Relaxed crystal structures

RhP (Pnma), relaxed in r2SCAN:
{"group": "Pnma", "cell": {"a": 5.498, "b": 3.463, "c": 5.852}, "sites": [["Rh", "4c", -0.0079, 0.25, 0.1982], ["P", "4c", 0.1939, 0.25, 0.5831]]}

PdP (P63/mmc), relaxed in r2SCAN:
{"group": "P6_3/mmc", "cell": {"a": 3.602, "c": 5.537}, "sites": [["Pd", "2a", 0, 0, 0], ["P", "2c", "1/3", "2/3", 0.25]]}

WP (I41md), relaxed in PBEsol:
{"group": "I4_1md", "cell": {"a": 3.208, "c": 11.101}, "sites": [["W", "4a", 0, 0, 0], ["P", "4a", 0, 0, 0.4175]]}

ReP (Pnma), relaxed in r2SCAN:
{"group": "Pnma", "cell": {"a": 5.804, "b": 3.075, "c": 6.136}, "sites": [["Re", "4c", 0.0213, 0.25, 0.197], ["P", "4c", 0.188, 0.25, 0.5612]]}

IrP (Pnma), relaxed in r2SCAN:
{"group": "Pnma", "cell": {"a": 5.551, "b": 3.62, "c": 5.733}, "sites": [["Ir", "4c", -0.024, 0.25, 0.2002], ["P", "4c", 0.1839, 0.25, 0.5868]]}

IrP (P21/c), no spin, relaxed in r2SCAN:
{"group": "P2_1/c", "cell": {"a": 3.744, "b": 5.617, "c": 5.626, "beta": 99.95}, "sites": [["Ir", "4e", 0.2691, 0.2025, -0.025], ["P", "4e", 0.2681, 0.5906, 0.1782]]}

NbP (P63/mmc), relaxed in r2SCAN:
{"group": "P6_3/mmc", "cell": {"a": 3.325, "c": 6.674}, "sites": [["Nb", "2a", 0, 0, 0], ["P", "2c", "1/3", "2/3", 0.25]]}

OsP (Pnma), relaxed in r2SCAN:
{"group": "Pnma", "cell": {"a": 5.583, "b": 3.279, "c": 6.146}, "sites": [["Os", "4c", -0.0345, 0.25, 0.2075], ["P", "4c", 0.1889, 0.25, 0.5703]]}

IrP (P21/c), relaxed in PBEsol:
{"group": "P2_1/c", "cell": {"a": 3.748, "b": 5.578, "c": 5.535, "beta": 99.56}, "sites": [["Ir", "4e", 0.2591, 0.1977, -0.0231], ["P", "4e", 0.2728, 0.5931, 0.1743]]}
